Relaxed point defects in SnSr2O4 (P42/ncm)

Each is one defect in a periodic cell, named by the atoms that it adds and removes. Nearby atoms may have rearranged, and its site needn't be the most stable one. Unless it was free, the lattice is the bulk crystal's, which may come from another functional.

One interstitial Sr atom (O64Sn16Sr33, charge +2), loosely relaxed in r2SCAN:
113
Lattice="11.5454 0 0 0 11.5454 0 0 0 12.5017" pbc="T T T"
O 4.326 7.211 0.032
Sn 5.756 0.039 0.108
Sn 2.899 2.846 0.105
O 10.153 4.31 0.223
O 10.054 10.116 0.227
O 4.358 4.314 0.283
O 4.305 10.109 0.286
O 4.323 1.438 0.552
Sr 6.174 3.233 1.727
Sr 2.487 11.195 1.726
Sr 8.667 0.062 1.845
Sr 11.535 2.823 1.846
Sr 2.782 5.846 1.801
Sr 8.702 5.853 1.822
Sr 5.872 8.581 1.802
Sr 11.501 8.573 1.82
O 0.038 0.103 2.025
O 8.622 2.783 2.025
O 6.056 5.902 1.982
O 0.161 5.981 1.997
O 8.496 8.446 1.998
O 2.598 8.53 1.981
O 6.092 0.048 2.156
O 2.566 2.849 2.155
Sr 4.326 1.445 3.121
O 5.729 3.206 4.088
O 2.928 11.225 4.087
O 8.87 5.607 4.248
O 2.988 5.734 4.219
O 5.667 8.697 4.218
O 11.335 8.82 4.246
O 11.415 3.174 4.264
O 8.786 11.26 4.262
Sr 8.732 2.987 4.441
Sr 5.709 5.781 4.401
Sr 11.462 5.818 4.423
Sr 2.948 8.649 4.398
Sr 8.743 8.614 4.423
Sr 11.468 11.445 4.443
Sr 2.533 3.287 4.518
Sr 6.119 11.146 4.517
O 4.326 1.445 5.691
O 7.203 1.415 5.961
O 1.452 1.469 5.959
O 7.199 7.166 6.017
O 1.459 7.266 6.021
Sn 2.924 0.014 6.136
Sn 5.732 2.871 6.137
O 10.1 1.444 6.213
Sn 11.513 2.901 6.316
O 7.181 4.301 6.291
O 1.345 4.441 6.322
Sn 2.868 5.82 6.295
Sn 8.646 5.754 6.295
O 4.328 7.215 6.3
O 10.102 7.215 6.309
Sn 5.788 8.611 6.294
Sn 0.01 8.677 6.294
O 7.313 9.989 6.316
O 1.476 10.128 6.288
Sn 8.689 11.53 6.314
O 4.242 4.286 6.399
O 4.415 10.146 6.398
O 10.042 4.287 6.622
O 10.159 10.143 6.617
Sr 5.77 0.046 8.122
Sr 0.155 0.077 8.061
Sr 2.885 2.836 8.122
Sr 8.499 2.806 8.062
Sr 5.804 5.82 8.087
Sr 0.067 5.868 8.101
Sr 2.854 8.614 8.088
Sr 8.59 8.565 8.101
O 2.925 0.273 8.187
O 5.73 2.609 8.187
O 8.379 0.238 8.307
O 0.277 2.642 8.308
O 2.749 5.931 8.325
O 8.405 5.965 8.311
O 0.25 8.473 8.311
O 5.91 8.504 8.324
O 8.815 3.023 10.422
O 5.532 5.494 10.439
O 11.352 5.52 10.434
O 3.129 8.937 10.439
O 8.845 8.911 10.436
O 11.385 11.406 10.422
Sr 2.933 0.002 10.624
O 5.497 0.038 10.559
O 3.164 2.843 10.557
Sr 5.726 2.887 10.622
Sr 8.751 5.705 10.645
Sr 11.449 8.727 10.646
Sr 11.498 2.918 10.658
Sr 2.964 5.616 10.684
Sr 5.695 8.818 10.684
Sr 8.704 11.513 10.659
O 1.482 7.159 12.126
O 7.171 7.275 12.129
O 1.482 1.359 12.346
O 7.168 1.532 12.347
O 10.098 1.441 12.445
O 7.329 4.429 12.429
Sn 5.787 5.802 12.432
O 10.099 7.213 12.437
Sn 2.87 8.627 12.431
O 1.333 10.007 12.424
Sn 8.705 2.903 12.451
O 1.472 4.297 12.453
Sn 0.018 5.761 12.45
Sn 8.639 8.67 12.453
O 7.19 10.139 12.46
Sn 11.496 11.528 12.452

One interstitial Sn atom (O64Sn17Sr32, charge +4), loosely relaxed in r2SCAN:
113
Lattice="11.5454 0 0 0 11.5454 0 0 0 12.5017" pbc="T T T"
O 4.203 7.07 0.013
O 10.179 4.242 0.056
Sn 2.898 8.697 0.123
O 7.354 10.215 0.061
Sn 5.724 11.521 0.121
O 4.46 4.128 0.281
O 10.291 9.963 0.275
O 4.602 9.819 0.427
O 3.889 1.1 0.463
O 1.767 10.524 0.481
Sn 2.134 0.735 1.676
Sr 6.159 8.285 1.722
Sr 8.656 0.058 1.824
Sr 2.819 5.774 1.817
Sr 8.674 5.755 1.791
Sr 5.964 2.902 1.853
Sr 11.371 3.067 1.877
Sr 11.487 8.448 1.854
O 0.081 0.472 1.971
O 2.413 2.78 1.974
O 8.631 2.76 1.989
O 0.091 5.803 1.987
O 6 5.832 1.985
O 8.627 8.396 1.976
O 6.052 0.193 2.121
O 2.729 8.356 2.126
Sr 4.201 10.231 2.858
O 2.597 0.249 3.556
O 5.905 8.755 4.033
O 5.637 3.059 4.207
O 2.926 5.603 4.216
O 8.793 5.625 4.243
O 11.391 8.762 4.223
O 8.775 11.4 4.231
O 11.377 3.081 4.275
Sr 2.89 2.945 4.418
Sr 8.76 3.025 4.45
Sr 5.736 5.734 4.408
Sr 8.651 8.696 4.404
Sr 11.491 11.538 4.419
Sr 6.142 0.255 4.493
Sr 11.423 5.679 4.461
Sr 2.537 8.326 4.484
O 4.19 10.153 5.515
O 1.527 1.423 6.027
O 7.363 1.616 6.034
O 4.375 1.361 6.086
O 1.295 7.101 6.086
O 4.25 7.281 6.086
O 7.15 7.301 6.091
Sn 5.686 8.745 6.074
O 1.437 10.12 6.107
Sn 5.758 2.921 6.246
Sn 2.903 11.52 6.208
Sn 8.673 0.02 6.289
O 10.193 1.368 6.257
Sn 0.005 2.872 6.313
O 7.128 4.42 6.292
Sn 2.862 5.751 6.27
Sn 8.605 5.811 6.297
O 10.041 7.241 6.301
Sn 11.483 8.667 6.269
O 7.082 10.238 6.28
O 1.449 4.292 6.353
O 4.289 4.316 6.49
O 10.038 10.075 6.522
O 10.062 4.317 6.558
Sr 8.537 2.826 8.046
Sr 0.051 5.878 8.036
Sr 5.743 5.93 8.032
Sr 8.482 8.642 8.04
Sr 5.747 0.042 8.14
Sr 2.877 2.789 8.066
Sr 2.841 8.671 8.13
Sr 0.058 11.534 8.077
O 5.837 2.622 8.249
O 5.553 8.785 8.153
O 2.992 11.442 8.215
O 8.443 0.193 8.298
O 0.247 2.589 8.316
O 2.808 6.05 8.28
O 8.373 6.039 8.309
O 0.249 8.592 8.266
O 8.712 3.023 10.403
O 5.499 5.576 10.421
O 11.435 5.688 10.396
O 8.827 8.944 10.417
O 3.205 2.701 10.454
O 0.197 11.208 10.46
Sr 5.773 3.003 10.582
Sr 11.413 2.998 10.619
Sr 8.694 5.712 10.634
Sr 2.901 5.932 10.63
Sr 11.428 8.65 10.591
O 2.994 8.911 10.597
O 5.525 11.399 10.597
Sr 8.471 11.523 10.638
Sr 5.632 8.76 10.663
Sr 2.876 11.538 10.652
O 7.142 7.28 12.141
O 9.914 1.269 12.273
O 6.988 1.58 12.322
O 1.609 4.506 12.295
O 1.294 7.433 12.342
O 1.262 1.613 12.359
Sn 2.888 2.946 12.406
Sn 8.624 2.869 12.429
O 7.309 4.417 12.445
Sn 5.756 5.732 12.435
Sn 0.007 5.795 12.424
O 10.007 7.112 12.406
Sn 8.691 8.663 12.426
Sn 11.471 11.535 12.405

One interstitial Sn atom (O64Sn17Sr32, charge +2), loosely relaxed in r2SCAN:
113
Lattice="11.5454 0 0 0 11.5454 0 0 0 12.5017" pbc="T T T"
Sn 5.745 0.019 0.058
Sn 2.881 2.855 0.051
O 4.357 10.048 0.112
O 10.162 1.479 0.19
O 4.275 4.399 0.192
O 10.062 4.368 0.163
O 10.047 10.144 0.157
O 4.313 7.244 0.277
O 4.498 1.624 0.37
Sr 6.091 3.238 1.713
Sr 8.616 0.027 1.808
Sr 0.012 2.971 1.802
Sr 2.749 5.752 1.779
Sr 8.655 5.835 1.805
Sr 5.904 8.644 1.787
Sr 11.38 8.571 1.838
Sn 2.298 10.901 1.848
O 8.526 2.888 2.012
O 6.097 5.804 1.979
O 0.127 5.883 1.997
O 8.534 8.521 2.005
O 2.435 8.759 1.983
O 0.203 11.3 2.009
O 2.6 3.015 2.091
O 6.059 11.504 2.105
Sr 4.15 1.293 2.941
O 5.556 3.155 4.043
O 2.701 11.153 4.122
O 11.37 3.067 4.215
O 8.863 5.626 4.219
O 2.993 5.768 4.193
O 5.616 8.697 4.199
O 8.792 11.277 4.239
O 11.307 8.769 4.268
Sr 8.744 2.986 4.41
Sr 5.705 5.764 4.382
Sr 11.439 5.825 4.422
Sr 2.938 8.614 4.427
Sr 8.733 8.637 4.443
Sr 2.603 3.281 4.49
Sr 6.105 11.191 4.49
Sr 11.5 11.431 4.467
O 4.38 1.288 5.651
O 7.244 1.467 5.903
O 1.512 1.529 5.984
O 7.228 7.207 6.001
O 1.494 7.307 6.034
Sn 5.694 2.837 6.081
O 7.09 4.337 6.187
O 1.272 4.485 6.185
Sn 2.881 11.532 6.17
O 10.166 1.362 6.254
Sn 11.509 2.896 6.27
Sn 8.613 5.728 6.263
Sn 2.847 5.798 6.268
O 4.369 7.128 6.31
O 10.111 7.147 6.33
Sn 5.759 8.602 6.267
Sn 11.523 8.655 6.319
O 7.235 10.038 6.29
Sn 8.671 11.529 6.294
O 4.157 4.205 6.365
O 4.292 10.039 6.371
O 1.363 10.174 6.363
O 9.97 4.216 6.547
O 10.068 10.069 6.615
Sr 5.735 0.026 8.091
Sr 0.088 0.103 8.061
O 5.735 2.624 8.146
Sr 2.856 2.83 8.113
Sr 8.456 2.806 8.052
Sr 0.035 5.809 8.08
Sr 5.769 5.781 8.066
Sr 8.546 8.532 8.072
Sr 2.822 8.57 8.066
O 2.932 0.26 8.21
O 8.347 0.245 8.282
O 0.27 2.731 8.277
O 2.697 5.847 8.291
O 8.362 5.863 8.291
O 0.216 8.421 8.326
O 5.912 8.518 8.29
O 8.88 2.896 10.425
O 11.323 5.615 10.424
O 5.46 5.78 10.436
O 3.138 8.761 10.403
O 8.825 8.815 10.414
O 11.294 11.474 10.405
O 5.515 0.089 10.511
O 3.142 2.884 10.513
Sr 5.685 2.814 10.644
Sr 11.472 2.925 10.636
Sr 8.725 5.712 10.647
Sr 5.709 8.685 10.65
Sr 11.423 8.691 10.641
Sr 8.675 11.512 10.633
Sr 2.925 5.653 10.655
Sr 2.964 11.538 10.66
O 1.421 1.435 12.248
O 1.477 7.168 12.212
O 7.208 7.226 12.223
O 7.199 4.322 12.254
O 1.406 10.073 12.32
Sn 11.511 0.007 12.415
O 7.279 1.398 12.35
O 1.406 4.292 12.39
Sn 5.752 5.809 12.443
Sn 11.534 5.773 12.441
Sn 2.884 8.621 12.397
Sn 8.635 8.674 12.44
O 7.175 10.097 12.399
Sn 8.682 2.879 12.451
O 10.11 7.246 12.478

One interstitial Sn atom (O64Sn17Sr32, charge +3, atomic moments summing to 0.8 μB), relaxed in r2SCAN:
113
Lattice="11.5454 0 0 0 11.5454 0 0 0 12.5017" pbc="T T T"
Sn 5.731 0.032 0.095
Sn 2.882 2.869 0.058
O 10.191 1.5 0.213
O 4.255 4.44 0.189
O 10.051 4.386 0.165
O 4.393 7.339 0.206
O 10.002 10.192 0.198
O 4.509 1.663 0.379
O 4.1 10.258 0.449
Sr 6.098 3.26 1.719
Sr 8.59 0.079 1.827
Sr 0.015 3.008 1.811
Sr 2.755 5.777 1.78
Sr 8.66 5.832 1.804
Sr 5.929 8.587 1.821
Sr 11.34 8.552 1.849
Sn 2.313 10.772 1.853
O 8.518 2.886 2.008
O 6.083 5.836 1.966
O 0.14 5.914 1.975
O 8.55 8.473 2.001
O 2.421 8.703 1.998
O 0.294 11.307 2.024
O 6.083 0.047 2.127
O 2.598 3.041 2.095
Sr 4.156 1.336 2.919
O 2.787 11.085 3.947
O 5.547 3.173 4.046
O 11.357 3.107 4.221
O 8.863 5.623 4.231
O 2.984 5.78 4.201
O 5.628 8.678 4.198
O 8.812 11.277 4.232
O 11.291 8.748 4.262
Sr 8.741 2.986 4.419
Sr 5.707 5.756 4.392
Sr 11.438 5.817 4.428
Sr 2.936 8.56 4.45
Sr 8.723 8.615 4.448
Sr 2.613 3.296 4.496
Sr 6.075 11.183 4.49
Sr 11.458 11.42 4.466
O 4.324 1.315 5.588
O 7.211 1.436 5.892
O 1.483 1.473 5.891
O 7.204 7.176 6.016
Sn 5.689 2.825 6.081
O 1.462 7.276 6.054
Sn 2.885 11.531 6.133
O 7.115 4.3 6.203
O 1.302 4.452 6.219
O 10.133 1.384 6.254
Sn 11.51 2.884 6.269
Sn 8.619 5.723 6.278
Sn 2.849 5.796 6.283
O 4.342 7.16 6.309
Sn 5.764 8.599 6.257
Sn 11.522 8.655 6.307
O 7.255 10.013 6.266
O 1.408 10.15 6.256
O 4.313 10.072 6.332
Sn 8.661 11.524 6.285
O 4.184 4.227 6.376
O 10.094 7.168 6.352
O 9.999 4.235 6.582
O 10.095 10.094 6.603
Sr 8.463 2.786 8.042
Sr 0.108 0.073 8.054
O 5.702 2.573 8.14
Sr 2.866 2.81 8.1
Sr 0.05 5.832 8.07
Sr 5.774 5.781 8.05
Sr 8.548 8.548 8.068
Sr 2.845 8.592 8.082
Sr 5.731 11.53 8.115
O 2.907 0.245 8.175
O 8.328 0.223 8.277
O 0.301 2.657 8.264
O 2.708 5.878 8.301
O 8.35 5.88 8.299
O 0.245 8.497 8.322
O 5.896 8.556 8.278
O 8.897 2.874 10.422
O 11.324 5.58 10.406
O 5.463 5.75 10.419
O 3.215 8.934 10.427
O 8.785 8.902 10.423
O 11.332 11.455 10.427
O 3.134 2.872 10.515
Sr 2.928 0.013 10.641
Sr 5.685 2.811 10.64
Sr 11.486 2.912 10.625
Sr 2.929 5.586 10.641
Sr 8.735 5.679 10.639
Sr 5.759 8.666 10.624
Sr 11.403 8.729 10.636
O 5.458 11.542 10.565
Sr 8.686 11.523 10.627
O 1.524 7.146 12.142
O 7.185 4.294 12.246
O 7.263 7.177 12.189
O 1.471 1.393 12.313
O 7.298 1.365 12.321
Sn 11.512 0.014 12.441
Sn 8.687 2.875 12.448
O 1.393 4.28 12.382
Sn 5.766 5.809 12.42
Sn 11.539 5.78 12.416
O 10.146 7.288 12.427
Sn 2.883 8.616 12.376
Sn 8.623 8.681 12.445
O 1.381 10.046 12.403
O 7.05 10.013 12.467

O in place of one Sr atom (O65Sn16Sr31, charge +2), loosely relaxed in r2SCAN:
112
Lattice="11.5454 0 0 0 11.5454 0 0 0 12.5017" pbc="T T T"
O 1.452 4.335 0.041
Sn 0.011 5.781 0.005
Sn 2.92 8.635 0.03
Sn 8.657 8.649 0.042
Sn 5.781 11.538 0.004
O 7.184 4.396 0.127
O 7.236 10.111 0.061
O 10.114 4.33 0.277
O 4.375 4.35 0.343
O 4.407 7.149 0.296
O 4.352 10.088 0.322
O 10.111 10.083 0.286
Sr 5.862 2.77 1.716
Sr 2.798 0.054 1.813
Sr 8.634 0.085 1.824
Sr 0.058 2.815 1.818
Sr 0.079 8.615 1.838
Sr 2.778 5.823 1.863
Sr 8.707 5.805 1.878
Sr 5.863 8.674 1.864
O 0.194 0.218 1.991
O 5.963 0.236 2.036
O 2.724 2.678 2.017
O 8.496 2.687 2.022
O 0.144 5.995 2.039
O 2.643 8.477 2.047
O 8.469 8.403 2.062
O 6.062 5.254 2.757
O 5.485 4.925 3.931
O 5.559 3.466 4.148
O 11.464 3.106 4.224
O 8.989 5.553 4.234
O 11.418 8.889 4.226
O 5.527 8.953 4.184
O 2.971 11.339 4.193
O 8.917 11.339 4.177
O 2.794 5.551 4.251
Sr 2.776 2.973 4.414
Sr 8.778 3.008 4.411
Sr 2.922 8.73 4.43
Sr 8.76 8.732 4.432
Sr 5.669 11.43 4.407
Sr 11.521 11.492 4.401
Sr 11.538 5.737 4.452
O 7.145 1.502 5.732
O 1.413 1.436 6.02
O 4.317 1.561 5.966
O 1.436 7.223 6.011
O 7.29 7.303 6.039
Sn 2.904 0.038 6.229
Sn 8.63 0.044 6.185
O 10.051 1.509 6.199
Sn 8.65 5.791 6.23
O 10.117 7.248 6.236
Sn 5.77 8.654 6.176
O 7.208 10.138 6.181
Sn 5.778 2.935 6.339
Sn 11.537 2.905 6.278
Sn 2.931 5.783 6.27
O 4.254 7.313 6.327
Sn 0.008 8.695 6.266
O 1.469 10.12 6.335
O 1.464 4.321 6.36
O 7.304 4.251 6.381
O 4.356 10.163 6.48
O 10.108 10.151 6.52
O 10.135 4.374 6.555
O 4.328 4.327 6.667
Sr 5.876 5.941 7.945
Sr 8.602 8.63 8.044
Sr 0.056 0.062 8.067
Sr 2.797 2.83 8.105
Sr 8.644 2.835 8.099
Sr 0.044 5.889 8.06
Sr 2.858 8.622 8.088
Sr 5.837 11.519 8.074
O 8.428 0.233 8.228
O 5.971 8.58 8.244
O 2.828 0.261 8.273
O 5.958 2.501 8.297
O 0.135 2.653 8.311
O 2.639 6.022 8.285
O 8.5 6.025 8.278
O 0.175 8.497 8.308
O 5.532 5.601 10.313
O 11.304 11.295 10.437
O 3.108 3.169 10.475
O 8.781 3.186 10.475
O 11.395 5.585 10.467
O 3.224 8.73 10.513
O 8.728 8.789 10.494
O 5.626 11.302 10.474
Sr 5.701 2.884 10.604
Sr 2.866 5.739 10.612
Sr 8.778 5.763 10.64
Sr 5.79 8.753 10.642
Sr 8.698 11.462 10.646
Sr 11.466 2.969 10.676
Sr 11.456 8.711 10.689
Sr 2.981 11.45 10.667
O 1.445 1.447 12.148
O 7.192 1.483 12.201
O 1.474 7.204 12.221
Sn 5.739 5.74 12.272
O 4.331 1.439 12.434
O 10.085 1.441 12.425
O 7.157 7.166 12.4
O 1.473 10.099 12.429
Sn 2.889 2.889 12.488
Sn 8.656 2.909 12.488
O 10.095 7.209 12.464
Sn 0.002 11.539 12.46

O in place of one Sr atom (O65Sn16Sr31, charge -2), loosely relaxed in r2SCAN:
112
Lattice="11.5454 0 0 0 11.5454 0 0 0 12.5017" pbc="T T T"
Sn 5.781 0.009 0.037
Sn 2.896 2.89 0.011
O 1.466 4.343 0.048
O 4.364 7.191 0.015
Sn 2.916 8.652 0.04
O 1.471 10.114 0.04
O 7.257 10.139 0.011
O 10.081 1.414 0.096
Sn 0.002 11.536 0.064
O 4.364 4.324 0.251
O 10.147 4.298 0.261
O 4.373 10.075 0.387
O 10.12 10.071 0.389
Sr 8.554 0.099 1.849
Sr 2.859 0.085 1.87
Sr 0.096 2.84 1.862
Sr 5.831 2.986 1.931
O 6.253 5.729 1.858
Sr 2.861 5.8 1.915
Sr 8.754 5.784 1.9
Sr 0.086 8.564 1.859
O 6.006 0.317 2.034
O 2.724 2.711 2.048
O 8.433 2.796 2.031
O 0.09 5.988 2.032
O 8.424 8.347 2.02
Sr 5.804 8.367 1.981
O 0.252 0.228 2.083
O 2.674 8.441 2.064
O 5.145 6.106 2.761
O 5.494 2.703 4.245
O 11.381 3.091 4.241
O 9.03 5.567 4.238
O 11.316 8.847 4.218
O 5.587 9.073 4.24
O 8.842 11.32 4.211
O 3.099 11.384 4.242
O 2.609 5.471 4.255
Sr 5.717 0.06 4.42
Sr 2.964 2.966 4.443
Sr 2.998 8.734 4.448
Sr 8.714 8.711 4.414
Sr 11.491 11.487 4.448
Sr 8.738 2.99 4.452
Sr 0.039 5.709 4.454
O 1.479 1.475 5.971
O 7.259 1.462 6.023
O 1.458 7.265 6.042
O 7.338 7.343 6.057
O 10.131 1.41 6.197
Sn 5.769 2.913 6.24
Sn 2.906 5.767 6.234
Sn 8.646 5.775 6.225
Sn 5.773 8.654 6.219
O 1.408 10.138 6.199
Sn 2.888 -0.001 6.29
Sn 0.002 2.883 6.293
O 7.283 4.263 6.273
O 10.147 7.189 6.328
O 4.26 7.285 6.261
Sn 11.541 8.665 6.264
O 7.19 10.147 6.341
Sn 8.658 11.542 6.26
O 4.341 1.412 6.433
O 1.407 4.338 6.469
O 10.076 10.08 6.535
O 4.262 4.265 6.559
O 10.097 4.307 6.593
O 4.303 10.095 6.598
Sr 5.829 5.846 7.96
Sr 0.026 0.02 8.117
Sr 5.858 0.07 8.079
Sr 2.794 2.797 8.09
Sr 8.592 2.819 8.079
Sr 0.086 5.87 8.067
Sr 2.844 8.59 8.093
Sr 8.564 8.573 8.078
O 2.595 0.151 8.331
O 8.527 0.209 8.314
O 0.151 2.57 8.324
O 5.997 2.704 8.295
O 2.723 6.014 8.292
O 8.454 5.953 8.288
O 0.215 8.543 8.321
O 5.941 8.456 8.29
O 5.469 5.53 10.338
O 8.962 3.026 10.457
O 3.04 3.072 10.474
O 11.419 5.547 10.459
O 3.112 8.878 10.509
O 8.906 8.926 10.475
O 5.545 11.347 10.491
O 11.343 11.346 10.528
Sr 5.678 2.908 10.64
Sr 2.912 5.699 10.64
Sr 8.792 5.681 10.633
Sr 11.503 2.921 10.676
Sr 5.698 8.773 10.657
Sr 11.487 8.752 10.69
Sr 2.928 11.477 10.691
Sr 8.744 11.497 10.685
O 7.206 7.22 12.047
O 7.22 1.458 12.167
O 1.448 7.234 12.211
O 1.426 1.457 12.25
O 7.26 4.352 12.306
Sn 5.792 5.756 12.311
O 10.099 7.201 12.435
O 4.299 1.419 12.488
Sn 8.662 2.888 12.483
Sn 0.022 5.777 12.498
Sn 8.644 8.644 12.5

O in place of one Sr atom (O65Sn16Sr31, charge +1, atomic moments summing to 0.9 μB), loosely relaxed in r2SCAN:
112
Lattice="11.5454 0 0 0 11.5454 0 0 0 12.5017" pbc="T T T"
Sn 2.913 8.636 0.024
Sn 8.655 8.649 0.037
Sn 5.778 11.532 0
O 1.453 4.337 0.052
O 7.18 4.387 0.13
O 7.231 10.108 0.068
O 10.114 4.328 0.284
O 4.395 7.145 0.282
O 4.348 10.085 0.323
O 10.108 10.087 0.284
O 4.383 4.351 0.371
Sr 5.859 2.743 1.711
Sr 2.8 0.052 1.822
Sr 8.642 0.084 1.833
Sr 0.064 2.804 1.825
Sr 2.75 5.831 1.878
Sr 8.74 5.821 1.885
Sr 0.066 8.623 1.852
Sr 5.858 8.679 1.863
O 0.196 0.213 1.991
O 5.963 0.229 2.035
O 2.731 2.664 2.021
O 8.485 2.684 2.029
O 0.127 6.01 2.027
O 2.631 8.482 2.04
O 8.481 8.415 2.062
O 6.079 5.26 2.799
O 5.547 4.917 3.958
O 5.573 3.475 4.131
O 11.462 3.094 4.223
O 2.786 5.513 4.225
O 9.007 5.553 4.224
O 11.411 8.911 4.228
O 5.532 8.964 4.169
O 2.965 11.342 4.19
O 8.913 11.336 4.179
Sr 2.77 2.985 4.426
Sr 8.799 3.01 4.422
Sr 2.919 8.722 4.438
Sr 8.766 8.73 4.445
Sr 5.668 11.423 4.412
Sr 11.516 11.497 4.414
Sr 0.006 5.746 4.458
O 7.149 1.509 5.728
O 1.42 1.442 6.032
O 4.33 1.55 5.975
O 1.437 7.238 6.013
O 7.295 7.307 6.033
Sn 2.904 0.038 6.23
Sn 8.632 0.045 6.19
O 10.057 1.502 6.206
Sn 2.919 5.783 6.239
Sn 8.652 5.795 6.22
O 10.116 7.251 6.243
Sn 5.771 8.648 6.167
O 7.202 10.145 6.18
Sn 5.782 2.929 6.35
Sn 11.538 2.908 6.288
O 4.261 7.303 6.296
Sn 0.01 8.696 6.274
O 1.465 10.131 6.341
O 1.458 4.317 6.378
O 7.294 4.257 6.362
O 4.35 10.157 6.471
O 10.101 10.152 6.537
O 4.318 4.303 6.635
O 10.129 4.365 6.558
Sr 5.854 5.935 7.924
Sr 8.594 8.618 8.037
Sr 0.055 0.058 8.065
Sr 2.797 2.845 8.104
Sr 8.656 2.848 8.097
Sr 0.061 5.891 8.054
Sr 2.863 8.602 8.073
Sr 5.818 11.517 8.072
O 8.407 0.254 8.231
O 5.954 8.566 8.242
O 2.845 0.276 8.278
O 5.965 2.508 8.305
O 0.124 2.632 8.325
O 2.676 6.017 8.275
O 8.495 6.013 8.276
O 0.173 8.504 8.32
O 5.548 5.601 10.315
O 11.297 11.3 10.438
O 3.122 3.175 10.483
O 8.769 3.183 10.482
O 11.384 5.562 10.459
O 3.226 8.739 10.508
O 8.709 8.8 10.493
O 5.621 11.3 10.475
Sr 5.715 2.883 10.602
Sr 2.873 5.747 10.597
Sr 8.768 5.758 10.629
Sr 5.784 8.746 10.625
Sr 8.688 11.475 10.636
Sr 11.465 2.965 10.675
Sr 11.452 8.719 10.677
Sr 2.98 11.458 10.66
O 1.45 1.451 12.148
O 7.194 1.474 12.206
O 1.465 7.211 12.198
Sn 5.737 5.738 12.273
O 4.336 1.442 12.437
O 10.086 1.445 12.429
O 7.152 7.163 12.428
O 10.089 7.209 12.441
O 1.47 10.104 12.425
Sn 0.001 0 12.457
Sn 2.894 2.896 12.492
Sn 8.657 2.907 12.498
Sn 0.009 5.784 12.493

O in place of one Sr atom (O65Sn16Sr31, charge -1, atomic moments summing to 0.9 μB), loosely relaxed in r2SCAN:
112
Lattice="11.5454 0 0 0 11.5454 0 0 0 12.5017" pbc="T T T"
Sn 5.78 0.011 -0.001
O 10.079 1.423 0.04
Sn 2.902 2.9 0.014
Sn 8.658 2.898 0.014
O 1.478 4.358 0.043
O 7.24 4.395 0.047
Sn 8.648 8.644 0.009
Sn 2.905 8.651 0.019
O 7.233 10.116 0.022
Sn 0.001 11.544 0.014
O 4.369 7.191 0.158
O 10.146 4.298 0.291
O 4.343 10.102 0.31
O 10.112 10.075 0.343
O 4.38 4.341 0.383
Sr 2.839 0.067 1.861
Sr 8.6 0.08 1.852
Sr 0.089 2.811 1.858
Sr 5.845 2.804 1.897
Sr 8.778 5.807 1.906
Sr 2.796 5.853 1.896
Sr 0.074 8.603 1.856
Sr 5.83 8.684 1.89
O 0.24 0.199 2.043
O 5.996 0.193 2.027
O 2.688 2.665 2.036
O 8.452 2.71 2.049
O 0.124 6.014 2.024
O 8.423 8.389 2.032
O 2.649 8.499 2.049
O 6.185 5.777 2.104
O 5.264 6.237 3.004
O 5.51 2.716 4.214
O 11.385 3.067 4.235
O 2.686 5.48 4.213
O 9.052 5.56 4.229
O 11.33 8.851 4.218
O 5.58 9.05 4.208
O 8.861 11.33 4.212
O 3.078 11.38 4.236
Sr 5.702 0.036 4.448
Sr 2.967 2.947 4.435
Sr 2.991 8.734 4.446
Sr 8.727 8.713 4.429
Sr 11.499 11.489 4.442
Sr 8.743 2.979 4.456
Sr 0.03 5.701 4.456
O 1.475 1.465 5.985
O 7.258 1.459 6.02
O 1.467 7.253 6.015
O 7.334 7.325 6.028
O 10.139 1.401 6.223
Sn 5.767 2.91 6.215
Sn 2.915 5.759 6.209
Sn 8.647 5.766 6.216
O 4.277 7.265 6.244
Sn 5.777 8.637 6.199
O 1.413 10.131 6.213
Sn 0.004 2.877 6.29
O 7.273 4.268 6.264
O 10.151 7.178 6.316
Sn 0.002 8.656 6.263
O 7.185 10.143 6.298
Sn 2.889 11.542 6.287
Sn 8.664 11.538 6.26
O 4.346 1.407 6.403
O 1.411 4.337 6.404
O 4.259 4.252 6.527
O 10.074 10.066 6.541
O 10.095 4.296 6.587
O 4.308 10.085 6.568
Sr 5.821 5.827 7.938
Sr 0.037 0.032 8.098
Sr 5.857 0.064 8.054
Sr 2.817 2.807 8.087
Sr 8.584 2.828 8.075
Sr 0.076 5.852 8.056
Sr 2.853 8.573 8.074
Sr 8.566 8.566 8.059
O 2.621 0.143 8.331
O 8.504 0.198 8.311
O 0.171 2.604 8.329
O 5.985 2.723 8.281
O 8.447 5.946 8.284
O 2.728 5.981 8.273
O 0.221 8.514 8.316
O 5.949 8.454 8.27
O 5.51 5.541 10.377
O 3.11 3.129 10.491
O 8.849 3.112 10.488
O 11.389 5.547 10.458
O 3.164 8.801 10.496
O 8.833 8.868 10.477
O 5.584 11.347 10.465
O 11.303 11.332 10.491
Sr 5.703 2.92 10.627
Sr 2.912 5.721 10.621
Sr 8.755 5.706 10.639
Sr 5.726 8.752 10.632
Sr 11.463 2.936 10.675
Sr 11.46 8.738 10.674
Sr 2.954 11.465 10.681
Sr 8.725 11.48 10.674
O 1.433 1.463 12.19
O 7.205 1.472 12.195
O 1.447 7.23 12.2
O 7.169 7.212 12.192
Sn 5.76 5.76 12.361
O 10.083 7.192 12.446
O 4.325 1.44 12.496
Sn 0.015 5.776 12.491
O 1.464 10.111 12.46
